Relaxed structures from a DFT study of these cases:
- the reaction C4H10O3P* + H2 → BuPO3H2 + H* at a full inhibitor layer of butylphosphonic acid (bound by BuPO3H2 + OH* → PC4H10O3* + H2O; 3.4 per nm²) on amorphous SiO2 with 4.1 OH per nm²
- H2 adsorbed on a full inhibitor layer of butylphosphonic acid (bound by BuPO3H2 + OH* → PC4H10O3* + H2O; 3.4 per nm²) on amorphous SiO2 with 4.1 OH per nm²

They can include metastable forms and reference structures, such as a clean host or a free molecule. Learned potentials proposed many of the starting structures, and made any amorphous part.

A slab (C20H57O70P5Si29), relaxed in r2SCAN+rVV10 with the first 34 atoms held:
181
Lattice="12.0481 0 0 -0.1842 12.0409 0 0 0 32.5" pbc="T T F"
H 6.495 8.504 6
H 1.397 2.37 6.221
H 5.891 4.253 6.189
H 11.44 11.547 6.236
O 0.269 11.591 6.618
O 0.771 2.226 6.933
O 8.161 3.645 7.092
H 10.633 4.226 7.212
Si 6.606 3.958 7.436
Si 6.571 8.685 7.449
Si 0.771 0.764 7.654
O 7.192 10.182 7.744
H 2.94 4.14 7.884
Si 9.444 3.98 8.027
O 5.941 2.668 8.148
O 7.549 7.546 8.092
O 5.076 8.57 8.086
O 2.237 0.405 8.21
O 6.488 5.182 8.481
O 9.145 0.083 8.704
O 11.695 0.874 8.784
O 9.067 5.368 8.81
O 3.884 10.753 8.875
O 9.703 2.679 8.951
Si 7.654 6.183 8.968
Si 7.948 10.878 9.001
Si 3.326 0.06 9.347
Si 10.2 1.178 9.301
Si 4.285 9.267 9.312
O 8.806 9.659 9.647
O 2.968 8.441 9.835
O 6.863 11.426 10.101
O 5.329 9.28 10.562
O 2.308 11.819 10.685
Si 2.997 4.298 9.331
O 3.007 5.893 9.468
O 4.473 1.163 9.662
Si 5.356 2.52 9.663
O 4.362 3.741 9.991
O 1.78 3.614 10.16
O 7.31 6.47 10.513
Si 2.854 7.026 10.576
O 6.524 2.658 10.791
O 10.327 1.085 10.901
Si 9.198 9.484 11.214
O 1.408 6.809 11.283
O 10.685 10.022 11.45
O 11.722 3.248 11.58
O 4.136 7.034 11.581
Si 1.285 3.314 11.678
O 9.025 7.971 11.742
Si 7.103 11.486 11.714
O 9.042 3.16 11.787
Si 10.446 2.327 11.95
Si 4.991 8.39 11.925
O 7.911 0.878 12.04
Si 7.594 2.454 11.992
Si 7.69 7.073 11.954
Si 2.006 0.308 12.125
O 8.183 10.369 12.099
O 1.994 1.942 12.215
O 0.31 11.863 12.291
O 6.436 7.959 12.515
O 1.667 4.59 12.649
Si 1.125 6.129 12.729
Si 11.455 10.618 12.734
O 5.876 11.304 12.766
O 4.013 9.243 12.895
O 8.045 5.889 12.979
O 0.348 9.384 13.195
O 11.63 6.186 13.261
O 2.722 11.603 13.252
O 10.741 1.742 13.409
O 7.055 2.804 13.49
H 4.529 5.117 13.786
O 1.877 7.154 13.76
O 10.444 11.19 13.867
Si 3.346 10.277 13.953
O 5.137 5.807 14.077
Si 1.111 8.501 14.309
Si 5.9 11.355 14.408
Si 10.275 0.621 14.483
Si 8.523 5.561 14.48
O 9.275 4.154 14.569
O 8.719 0.955 14.713
Si 7.41 1.887 14.802
Si 11.242 6.537 14.816
O 2.263 9.48 14.88
O 7.091 10.39 14.942
O 6.197 0.82 14.952
O 9.627 6.708 14.967
O 4.505 10.763 14.955
O -0.066 7.926 15.282
H 9.66 3.93 15.475
O 7.221 5.716 15.461
P 5.645 5.577 15.567
O 11.859 5.355 15.732
O 11.157 0.926 15.801
H 8.733 8.119 15.84
H 5.369 7.906 15.889
H 3.064 6.952 16.005
O 7.493 2.805 16.134
O 5.152 4.31 16.138
O 7.981 8.51 16.32
P 7.885 10.089 16.293
O 9.184 10.777 16.336
C 5.154 7.02 16.495
H 11.384 10.404 16.567
H 1.015 10.95 16.781
O 10.29 3.793 16.925
C 3.681 6.96 16.907
P 11.507 4.636 17.124
P 11.691 0.604 17.248
H 5.209 2.869 17.245
C 0.016 10.942 17.229
H 3.524 9.074 17.319
H 3.484 6.014 17.421
H 5.818 7.069 17.364
H 0.741 2.818 17.55
H 5.852 9.859 17.503
H 6.502 11.505 17.547
O 0.793 1.511 17.554
O 0.734 3.925 17.563
C 6.766 10.447 17.633
P 7.243 2.501 17.67
O 5.699 2.201 17.777
C 3.278 8.126 17.809
H 10.37 6.569 17.897
H 2.188 8.12 17.918
H 6.886 4.789 18.001
H 9.591 0.994 18.077
H 0.064 6.684 18.135
O 8.037 1.355 18.168
C 11.252 6.015 18.246
O 10.544 0.742 18.277
H 8.568 4.34 18.297
C 7.531 4.057 18.493
H 0.265 9.209 18.455
C 0.045 10.273 18.604
C 7.416 10.195 18.996
H 11.092 10.319 19.046
H 8.404 10.666 19.011
H 5.008 8.116 19.141
H 7.574 9.118 19.134
H 2.056 10.846 19.096
C 3.917 8.062 19.191
C 1.065 10.869 19.566
C 11.084 5.608 19.708
H 3.656 7.128 19.697
H 0.84 11.926 19.73
H 10.256 4.898 19.808
H 3.584 8.888 19.82
C 7.216 4.004 19.989
H -0.066 5.077 20.038
H 6.498 11.835 20.01
H 6.246 3.522 20.149
H 6.441 6.004 20.073
H 5.567 10.349 20.09
C 6.583 10.753 20.143
H 9.943 7.348 20.258
H 8.151 5.89 20.432
H 7.96 3.384 20.5
H 11.666 7.525 20.482
C 7.187 5.4 20.603
C 10.839 6.818 20.603
H 1.369 9.083 20.763
C 1.101 10.135 20.898
H 0.124 10.164 21.387
C 7.199 10.434 21.498
H 1.829 10.577 21.58
H 8.209 10.844 21.571
H 7.269 9.353 21.652
C 6.866 5.381 22.09
C 10.691 6.443 22.07
H 9.863 5.745 22.215
H 5.88 4.949 22.27
H 6.609 10.85 22.316
H 11.597 5.96 22.443
H 6.875 6.386 22.515
H 7.594 4.78 22.641
H 10.499 7.32 22.69

A slab (C20H59O70P5Si29), relaxed in r2SCAN+rVV10 with the first 34 atoms held:
183
Lattice="12.0481 0 0 -0.1842 12.0409 0 0 0 32.5" pbc="T T F"
H 6.495 8.504 6
H 1.397 2.37 6.221
H 5.891 4.253 6.189
H 11.44 11.547 6.236
O 0.269 11.591 6.618
O 0.771 2.226 6.933
O 8.161 3.645 7.092
H 10.633 4.226 7.212
Si 6.606 3.958 7.436
Si 6.571 8.685 7.449
Si 0.771 0.764 7.654
O 7.192 10.182 7.744
H 2.94 4.14 7.884
Si 9.444 3.98 8.027
O 5.941 2.668 8.148
O 7.549 7.546 8.092
O 5.076 8.57 8.086
O 2.237 0.405 8.21
O 6.488 5.182 8.481
O 9.145 0.083 8.704
O 11.695 0.874 8.784
O 9.067 5.368 8.81
O 3.884 10.753 8.875
O 9.703 2.679 8.951
Si 7.654 6.183 8.968
Si 7.948 10.878 9.001
Si 3.326 0.06 9.347
Si 10.2 1.178 9.301
Si 4.285 9.267 9.312
O 8.806 9.659 9.647
O 2.968 8.441 9.835
O 6.863 11.426 10.101
O 5.329 9.28 10.562
O 2.308 11.819 10.685
Si 2.997 4.3 9.33
O 3.016 5.895 9.465
O 4.474 1.161 9.662
Si 5.356 2.52 9.663
O 4.359 3.738 9.992
O 1.774 3.621 10.153
O 7.308 6.471 10.514
Si 2.856 7.026 10.575
O 6.521 2.658 10.794
O 10.326 1.086 10.901
Si 9.197 9.482 11.214
O 1.41 6.805 11.277
O 10.684 10.023 11.444
O 11.716 3.252 11.573
O 4.134 7.037 11.585
Si 1.278 3.321 11.67
O 9.019 7.971 11.744
Si 7.105 11.485 11.715
O 9.038 3.161 11.789
Si 10.442 2.329 11.949
Si 4.986 8.393 11.926
O 7.911 0.878 12.039
Si 7.591 2.453 11.994
Si 7.683 7.074 11.956
Si 2.006 0.314 12.122
O 8.184 10.367 12.1
O 1.989 1.948 12.204
O 0.313 11.864 12.288
O 6.427 7.954 12.523
O 1.667 4.59 12.644
Si 1.135 6.131 12.727
Si 11.454 10.62 12.727
O 5.887 11.3 12.78
O 4.011 9.254 12.891
O 8.03 5.893 12.989
O 0.343 9.381 13.185
O 11.642 6.185 13.263
O 2.73 11.622 13.251
O 10.741 1.745 13.406
O 7.05 2.799 13.493
O 1.885 7.164 13.751
Si 3.347 10.29 13.949
O 10.446 11.196 13.858
H 3.686 2.906 14.006
H 4.617 4.897 13.955
O 5.116 5.694 14.181
Si 1.115 8.508 14.298
Si 5.908 11.352 14.422
Si 10.281 0.624 14.484
Si 8.528 5.583 14.486
O 9.268 4.171 14.575
O 8.725 0.964 14.715
H 3.954 3.046 14.688
Si 7.413 1.887 14.807
Si 11.254 6.542 14.815
O 9.64 6.729 14.95
O 2.257 9.498 14.868
O 6.204 0.817 14.965
O 7.09 10.386 14.974
O 4.507 10.765 14.957
O -0.053 7.93 15.281
H 9.65 3.945 15.482
O 7.253 5.768 15.497
O 11.847 5.357 15.742
P 5.682 5.643 15.664
O 11.178 0.942 15.79
H 5.409 7.999 15.765
H 8.789 8.135 15.813
H 3.107 7.098 15.933
O 7.48 2.819 16.128
O 8.056 8.525 16.324
P 7.938 10.102 16.297
O 9.228 10.809 16.292
O 5.233 4.45 16.407
C 5.188 7.167 16.442
H 11.45 10.438 16.568
C 3.71 7.139 16.842
H 1.069 11.003 16.82
O 10.267 3.814 16.939
P 11.469 4.675 17.147
P 11.716 0.646 17.241
H 3.663 9.266 17.217
C 0.059 10.989 17.242
H 5.843 7.286 17.311
H 5.257 2.967 17.383
H 3.499 6.217 17.393
O 0.806 1.571 17.534
H 0.725 2.884 17.584
O 0.689 3.985 17.639
H 5.986 9.809 17.625
H 6.575 11.482 17.629
P 7.289 2.523 17.677
H 7.764 4.845 17.74
C 3.314 8.344 17.695
H 2.222 8.416 17.717
C 6.882 10.434 17.694
O 5.749 2.251 17.845
H 10.26 6.577 17.869
H -0.049 6.799 18.038
H 9.609 1.024 18.064
O 8.071 1.348 18.13
C 11.181 6.092 18.216
O 10.566 0.777 18.267
C 7.691 4.068 18.503
H 0.321 9.274 18.492
C 0.059 10.33 18.623
H 8.697 3.93 18.901
C 7.646 10.205 19.002
H 11.089 10.345 19.026
H 8.581 10.771 18.961
C 3.837 8.25 19.122
H 7.919 9.146 19.087
H 5.703 4.574 19.186
H 4.924 8.132 19.153
H 2.025 10.991 19.181
H 7.134 6.584 19.449
C 6.712 4.483 19.601
H 3.403 7.388 19.635
C 1.02 10.968 19.618
C 11.085 5.771 19.706
H 3.593 9.143 19.699
H 0.742 12.014 19.777
H 10.325 5.001 19.878
H -0.014 5.342 20.042
H 6.597 11.691 20.129
C 7.122 5.811 20.229
H 9.804 7.434 20.169
C 6.861 10.634 20.233
H 11.509 7.78 20.33
H 5.92 10.077 20.285
H 6.66 3.709 20.374
C 10.752 7.014 20.524
H 8.152 5.736 20.593
H 1.361 9.193 20.822
H 5.168 6.291 21.036
C 1.043 10.231 20.95
C 6.206 6.234 21.368
H 0.05 10.218 21.407
C 7.665 10.418 21.508
H 8.588 11.004 21.487
H 7.945 9.367 21.622
H 1.728 10.702 21.657
H 6.484 7.212 21.764
C 10.672 6.737 22.017
H 6.251 5.515 22.19
H 9.904 5.992 22.241
H 11.622 6.351 22.396
H 7.103 10.711 22.396
H 10.432 7.642 22.578

A slab (C20H59O70P5Si29), relaxed in r2SCAN+rVV10 with the first 34 atoms held:
183
Lattice="12.0481 0 0 -0.1842 12.0409 0 0 0 32.5" pbc="T T F"
H 6.495 8.504 6
H 1.397 2.37 6.221
H 5.891 4.253 6.189
H 11.44 11.547 6.236
O 0.269 11.591 6.618
O 0.771 2.226 6.933
O 8.161 3.645 7.092
H 10.633 4.226 7.212
Si 6.606 3.958 7.436
Si 6.571 8.685 7.449
Si 0.771 0.764 7.654
O 7.192 10.182 7.744
H 2.94 4.14 7.884
Si 9.444 3.98 8.027
O 5.941 2.668 8.148
O 7.549 7.546 8.092
O 5.076 8.57 8.086
O 2.237 0.405 8.21
O 6.488 5.182 8.481
O 9.145 0.083 8.704
O 11.695 0.874 8.784
O 9.067 5.368 8.81
O 3.884 10.753 8.875
O 9.703 2.679 8.951
Si 7.654 6.183 8.968
Si 7.948 10.878 9.001
Si 3.326 0.06 9.347
Si 10.2 1.178 9.301
Si 4.285 9.267 9.312
O 8.806 9.659 9.647
O 2.968 8.441 9.835
O 6.863 11.426 10.101
O 5.329 9.28 10.562
O 2.308 11.819 10.685
Si 2.998 4.3 9.331
O 3.015 5.895 9.466
O 4.474 1.162 9.662
Si 5.356 2.52 9.662
O 4.36 3.739 9.992
O 1.776 3.622 10.157
O 7.308 6.473 10.512
Si 2.855 7.026 10.575
O 6.525 2.659 10.789
O 10.329 1.088 10.901
Si 9.199 9.485 11.214
O 1.409 6.804 11.28
O 10.683 10.03 11.448
O 11.723 3.252 11.583
O 4.135 7.036 11.585
Si 1.286 3.318 11.675
O 9.024 7.973 11.742
Si 7.104 11.485 11.715
O 9.042 3.162 11.789
Si 4.989 8.392 11.926
O 7.911 0.878 12.037
Si 10.446 2.33 11.951
Si 7.593 2.454 11.991
Si 7.687 7.077 11.952
Si 2.01 0.313 12.124
O 8.184 10.369 12.1
O 1.999 1.946 12.204
O 0.315 11.866 12.294
O 6.433 7.96 12.518
O 1.677 4.589 12.649
Si 1.134 6.128 12.729
Si 11.455 10.624 12.733
O 5.884 11.3 12.777
O 4.012 9.248 12.894
O 8.036 5.891 12.979
O 0.342 9.382 13.189
O 2.73 11.613 13.25
O 11.642 6.175 13.27
O 10.739 1.746 13.41
O 7.05 2.802 13.489
O 1.883 7.161 13.754
H 4.513 5.09 13.89
O 10.451 11.199 13.869
Si 3.347 10.284 13.951
O 5.122 5.796 14.138
Si 1.113 8.506 14.302
Si 5.903 11.353 14.42
Si 10.275 0.627 14.488
Si 8.523 5.579 14.479
O 9.266 4.168 14.577
O 8.717 0.959 14.711
Si 7.406 1.888 14.802
Si 11.248 6.539 14.819
H 2.598 2.478 14.93
O 9.633 6.726 14.948
O 2.257 9.492 14.872
O 6.195 0.819 14.958
O 7.087 10.388 14.969
O 4.506 10.761 14.959
O -0.057 7.926 15.281
H 9.635 3.946 15.489
O 7.236 5.758 15.475
H 2.237 2.32 15.562
P 5.663 5.633 15.625
O 11.156 0.954 15.804
O 11.833 5.359 15.759
H 8.773 8.133 15.814
H 3.113 7.067 15.943
H 5.429 7.976 15.876
O 7.482 2.814 16.127
O 5.185 4.396 16.269
O 8.036 8.519 16.32
P 7.922 10.097 16.298
O 9.214 10.799 16.306
C 5.184 7.11 16.499
H 11.439 10.451 16.571
H 1.051 11.033 16.831
C 3.697 7.084 16.867
O 10.237 3.832 16.959
P 11.436 4.696 17.168
P 11.678 0.654 17.26
H 5.216 2.943 17.289
H 3.623 9.207 17.254
C 0.041 11.003 17.251
H 3.467 6.153 17.394
H 5.824 7.167 17.385
O 0.752 1.589 17.577
H 0.676 2.916 17.634
H 5.953 9.809 17.602
H 6.552 11.478 17.617
P 7.245 2.524 17.669
O 0.651 4.01 17.685
H 7.64 4.86 17.736
C 3.289 8.278 17.729
C 6.852 10.428 17.684
O 5.701 2.25 17.795
H 2.196 8.334 17.754
H 10.22 6.604 17.857
H -0.092 6.83 18.047
H 9.562 1.019 18.074
O 8.018 1.356 18.154
C 11.138 6.122 18.219
O 10.515 0.761 18.275
C 7.62 4.074 18.494
H 0.306 9.276 18.482
C 0.045 10.331 18.626
H 8.643 3.97 18.858
C 7.595 10.192 19.003
H 11.076 10.342 19.032
H 8.541 10.74 18.974
H 7.847 9.128 19.097
H 5.638 4.51 19.24
H 4.908 8.111 19.183
C 3.817 8.186 19.154
H 2.016 10.971 19.189
H 7.022 6.557 19.506
C 6.66 4.442 19.625
C 1.01 10.955 19.625
C 11.022 5.81 19.71
H 3.416 7.302 19.657
H 3.538 9.062 19.742
H 0.742 12.003 19.789
H 10.271 5.031 19.875
H -0.077 5.398 20.065
H 9.703 7.451 20.148
H 6.568 11.706 20.111
C 6.799 10.642 20.22
C 7.049 5.768 20.27
H 11.4 7.834 20.318
H 5.841 10.113 20.254
H 6.651 3.652 20.384
C 10.658 7.054 20.513
H 8.09 5.714 20.607
H 1.322 9.168 20.819
C 1.025 10.212 20.953
H 5.104 6.183 21.132
C 6.151 6.144 21.439
H 0.033 10.214 21.413
C 7.572 10.403 21.51
H 8.514 10.956 21.503
H 7.813 9.343 21.631
H 1.72 10.666 21.66
H 6.414 7.121 21.849
C 10.573 6.79 22.009
H 6.233 5.41 22.243
H 9.821 6.031 22.236
H 11.528 6.431 22.398
H 7.005 10.719 22.386
H 10.308 7.695 22.558

A slab (C20H57O70P5Si29), relaxed in r2SCAN+rVV10 with the first 34 atoms held:
181
Lattice="12.0481 0 0 -0.1842 12.0409 0 0 0 32.5" pbc="T T F"
H 6.495 8.504 6
H 1.397 2.37 6.221
H 5.891 4.253 6.189
H 11.44 11.547 6.236
O 0.269 11.591 6.618
O 0.771 2.226 6.933
O 8.161 3.645 7.092
H 10.633 4.226 7.212
Si 6.606 3.958 7.436
Si 6.571 8.685 7.449
Si 0.771 0.764 7.654
O 7.192 10.182 7.744
H 2.94 4.14 7.884
Si 9.444 3.98 8.027
O 5.941 2.668 8.148
O 7.549 7.546 8.092
O 5.076 8.57 8.086
O 2.237 0.405 8.21
O 6.488 5.182 8.481
O 9.145 0.083 8.704
O 11.695 0.874 8.784
O 9.067 5.368 8.81
O 3.884 10.753 8.875
O 9.703 2.679 8.951
Si 7.654 6.183 8.968
Si 7.948 10.878 9.001
Si 3.326 0.06 9.347
Si 10.2 1.178 9.301
Si 4.285 9.267 9.312
O 8.806 9.659 9.647
O 2.968 8.441 9.835
O 6.863 11.426 10.101
O 5.329 9.28 10.562
O 2.308 11.819 10.685
Si 2.998 4.297 9.331
O 3.009 5.893 9.468
O 4.473 1.163 9.662
Si 5.357 2.52 9.662
O 4.363 3.741 9.991
O 1.781 3.614 10.159
O 7.308 6.472 10.512
Si 2.854 7.026 10.575
O 6.526 2.656 10.789
O 10.329 1.087 10.901
Si 9.197 9.484 11.214
O 1.408 6.809 11.282
O 10.683 10.024 11.451
O 11.724 3.249 11.583
O 4.135 7.035 11.583
Si 1.287 3.314 11.678
O 9.025 7.971 11.742
Si 7.103 11.486 11.715
O 9.043 3.161 11.785
Si 10.446 2.329 11.95
Si 4.991 8.391 11.926
O 7.914 0.878 12.039
Si 7.595 2.454 11.991
Si 7.689 7.074 11.952
Si 2.007 0.308 12.125
O 8.181 10.367 12.1
O 1.996 1.942 12.215
O 0.311 11.863 12.291
O 6.437 7.96 12.515
O 1.674 4.59 12.648
Si 1.127 6.128 12.727
Si 11.453 10.621 12.734
O 5.877 11.308 12.77
O 4.015 9.244 12.897
O 8.043 5.886 12.974
O 0.344 9.385 13.199
O 11.633 6.178 13.263
O 2.722 11.602 13.253
O 10.736 1.745 13.41
O 7.054 2.804 13.488
H 4.467 5.185 13.814
O 1.878 7.154 13.757
O 10.445 11.198 13.866
Si 3.346 10.277 13.954
O 5.134 5.829 14.081
Si 1.11 8.5 14.308
Si 5.897 11.36 14.413
Si 10.27 0.625 14.486
Si 8.52 5.559 14.475
O 9.271 4.152 14.569
O 8.714 0.958 14.717
Si 7.405 1.892 14.804
Si 11.243 6.531 14.816
O 2.262 9.479 14.879
O 6.191 0.826 14.955
O 9.627 6.705 14.958
O 7.086 10.397 14.952
O 4.503 10.765 14.957
O -0.065 7.92 15.281
H 9.646 3.933 15.479
O 7.217 5.717 15.455
P 5.642 5.592 15.57
O 11.847 5.347 15.74
O 11.151 0.943 15.803
H 8.75 8.112 15.801
H 5.391 7.921 15.902
H 3.077 6.978 16.02
O 7.484 2.815 16.133
O 5.138 4.329 16.14
O 8 8.502 16.286
P 7.91 10.081 16.28
O 9.211 10.765 16.302
C 5.169 7.035 16.506
H 11.424 10.43 16.548
H 1.043 11.004 16.787
O 10.258 3.816 16.945
C 3.696 6.99 16.922
P 11.468 4.668 17.146
H 5.197 2.88 17.237
C 0.039 10.974 17.223
P 11.682 0.625 17.253
H 3.559 9.11 17.308
H 3.494 6.051 17.445
H 5.836 7.076 17.374
H 5.899 9.872 17.543
O 0.763 1.553 17.571
H 0.702 2.866 17.599
O 0.684 3.969 17.636
H 6.616 11.491 17.636
P 7.229 2.519 17.67
C 6.839 10.42 17.664
O 5.686 2.212 17.77
H 10.309 6.616 17.829
C 3.304 8.169 17.81
H 2.214 8.175 17.917
H 6.839 4.8 17.998
H 9.58 1.009 18.082
H -0.003 6.755 18.093
O 8.028 1.38 18.178
C 11.187 6.083 18.216
O 10.524 0.721 18.274
H 8.531 4.381 18.287
H 0.302 9.232 18.431
C 7.501 4.081 18.489
C 0.063 10.289 18.591
C 7.538 10.075 18.982
H 11.105 10.314 19.02
H 8.547 10.498 18.969
H 5.032 8.145 19.144
H 7.652 8.986 19.06
H 2.058 10.888 19.115
C 3.94 8.117 19.193
C 1.062 10.89 19.572
C 10.993 5.743 19.692
H 3.658 7.198 19.716
H 0.817 11.941 19.747
H 10.179 5.018 19.807
H 3.624 8.962 19.806
C 7.193 4.025 19.986
H 11.895 5.252 20.069
H 6.326 5.987 20.065
H 9.788 7.472 20.127
H 6.757 11.697 20.136
H 6.244 3.504 20.154
H 5.762 10.252 20.192
C 6.798 10.606 20.203
H 8.043 5.958 20.405
H 11.501 7.717 20.363
H 7.963 3.44 20.498
C 10.696 6.992 20.514
C 7.106 5.423 20.59
H 1.372 9.091 20.749
C 1.091 10.138 20.895
H 0.108 10.15 21.374
C 7.48 10.18 21.495
H 8.511 10.542 21.528
H 7.511 9.089 21.58
H 1.806 10.579 21.592
C 10.538 6.701 21.999
C 6.804 5.399 22.081
H 9.735 5.982 22.176
H 5.841 4.921 22.276
H 11.456 6.279 22.414
H 6.963 10.568 22.374
H 6.768 6.407 22.5
H 7.565 4.838 22.627
H 10.303 7.607 22.559

A slab (C20H57O70P5Si29), relaxed in r2SCAN+rVV10 with the first 34 atoms held:
181
Lattice="12.0481 0 0 -0.1842 12.0409 0 0 0 32.5" pbc="T T F"
H 6.495 8.504 6
H 1.397 2.37 6.221
H 5.891 4.253 6.189
H 11.44 11.547 6.236
O 0.269 11.591 6.618
O 0.771 2.226 6.933
O 8.161 3.645 7.092
H 10.633 4.226 7.212
Si 6.606 3.958 7.436
Si 6.571 8.685 7.449
Si 0.771 0.764 7.654
O 7.192 10.182 7.744
H 2.94 4.14 7.884
Si 9.444 3.98 8.027
O 5.941 2.668 8.148
O 7.549 7.546 8.092
O 5.076 8.57 8.086
O 2.237 0.405 8.21
O 6.488 5.182 8.481
O 9.145 0.083 8.704
O 11.695 0.874 8.784
O 9.067 5.368 8.81
O 3.884 10.753 8.875
O 9.703 2.679 8.951
Si 7.654 6.183 8.968
Si 7.948 10.878 9.001
Si 3.326 0.06 9.347
Si 10.2 1.178 9.301
Si 4.285 9.267 9.312
O 8.806 9.659 9.647
O 2.968 8.441 9.835
O 6.863 11.426 10.101
O 5.329 9.28 10.562
O 2.308 11.819 10.685
Si 3.006 4.3 9.328
O 3.018 5.896 9.464
O 4.472 1.163 9.662
Si 5.359 2.519 9.666
O 4.369 3.743 9.986
O 1.787 3.612 10.148
O 7.31 6.475 10.513
Si 2.849 7.024 10.575
O 6.517 2.645 10.807
O 10.334 1.1 10.9
Si 9.185 9.484 11.218
O 1.4 6.795 11.271
O 10.663 10.046 11.46
O 11.72 3.275 11.553
O 4.124 7.037 11.593
Si 1.287 3.323 11.664
Si 7.105 11.496 11.713
O 9.028 3.177 11.781
O 9.014 7.974 11.751
Si 10.44 2.362 11.924
Si 4.982 8.393 11.92
O 7.936 0.879 12.033
Si 7.589 2.452 12.01
Si 7.68 7.07 11.961
Si 2.008 0.314 12.122
O 8.162 10.36 12.103
O 1.977 1.944 12.208
O 0.316 11.859 12.312
O 6.413 7.94 12.527
O 1.681 4.584 12.639
Si 1.145 6.12 12.727
Si 11.441 10.626 12.745
O 5.878 11.336 12.772
O 4.005 9.26 12.876
O 8.02 5.892 12.993
O 0.309 9.377 13.203
O 2.741 11.626 13.25
O 11.663 6.127 13.299
O 10.742 1.787 13.388
O 7.061 2.777 13.516
O 1.885 7.181 13.726
Si 3.351 10.286 13.942
O 10.443 11.219 13.887
Si 1.109 8.507 14.302
Si 5.906 11.373 14.413
Si 10.284 0.671 14.455
Si 8.466 5.59 14.515
O 9.215 4.169 14.579
O 8.727 0.954 14.724
H 4.454 6.462 14.737
Si 7.41 1.886 14.846
Si 11.252 6.521 14.831
O 9.642 6.707 14.937
O 2.245 9.513 14.858
O 7.131 10.448 14.942
O 4.521 10.749 14.945
O 6.191 0.822 14.992
O -0.05 7.908 15.282
H 1.679 0.017 15.52
H 9.545 3.971 15.494
O 7.184 5.77 15.457
H 5.143 7.924 15.458
H 8.849 8.091 15.63
C 4.725 6.938 15.684
O 11.154 0.998 15.782
O 11.816 5.362 15.831
H 2.609 7.201 16.02
O 8.049 8.444 16.063
H 1.928 1.62 16.21
O 7.529 2.737 16.206
P 7.867 9.979 16.266
O 5.241 4.534 16.446
C 1.674 0.582 16.456
P 5.967 5.926 16.494
O 9.124 10.737 16.476
C 3.504 7.04 16.622
H 3.476 12.01 16.936
P 12.033 0.602 17.032
O 10.045 4.085 17.064
H 3.345 6.076 17.117
H 10.544 10.909 17.123
H 5.365 3.868 17.178
H 3.752 9.101 17.163
P 11.338 4.818 17.252
H 5.795 9.538 17.298
O 11.476 11.173 17.393
C 2.507 12.037 17.445
C 6.706 10.051 17.611
C 3.612 8.139 17.669
H 2.239 10.997 17.659
P 7.263 2.627 17.785
O 0.44 3.945 17.776
O 6.402 6.442 17.795
H 10.399 6.898 17.817
H 6.439 11.098 17.791
H 8.173 0.406 17.894
H 0.173 2.937 17.946
H 8.731 4.153 17.941
H 1.488 8.47 17.963
O 11.808 1.587 18.129
H 9.361 1.67 18.137
O 5.816 2.497 18.065
O 7.834 3.969 18.338
C 11.153 6.256 18.29
H 0.05 6.804 18.283
H 4.5 7.954 18.279
C 8.346 1.354 18.405
H 3.08 1.819 18.518
C 2.376 8.219 18.552
C 2.847 0.774 18.747
H 7.359 8.308 18.666
C 7.296 9.382 18.859
H 8.315 9.748 19.027
H 4.912 0.244 19.076
H 2.197 7.265 19.056
H 1.905 0.774 19.301
H 2.48 8.985 19.323
C 3.959 0.187 19.604
H 9.788 5.35 19.704
C 10.727 5.914 19.719
H 3.576 11.18 19.847
C 8.223 1.211 19.925
H 5.436 9.295 19.93
H 9.086 11.375 20.017
H 9.781 7.804 20.092
C 6.464 9.625 20.111
H 7.231 0.825 20.179
H 11.481 5.266 20.177
H 10.287 0.733 20.265
H 6.407 10.7 20.317
H 8.291 2.201 20.388
C 9.307 0.312 20.508
H 4.073 0.735 20.541
C 10.54 7.17 20.563
H 11.471 7.748 20.561
H 7.069 7.814 21.125
C 7.041 8.89 21.311
H 8.063 9.22 21.514
C 9.159 0.138 22.013
H 9.189 6.287 22.007
C 10.128 6.846 21.991
H 6.451 9.063 22.212
H 8.005 11.743 22.265
H 9.749 11.525 22.418
H 9.232 1.099 22.527
H 10.886 6.238 22.489
H 9.985 7.752 22.582
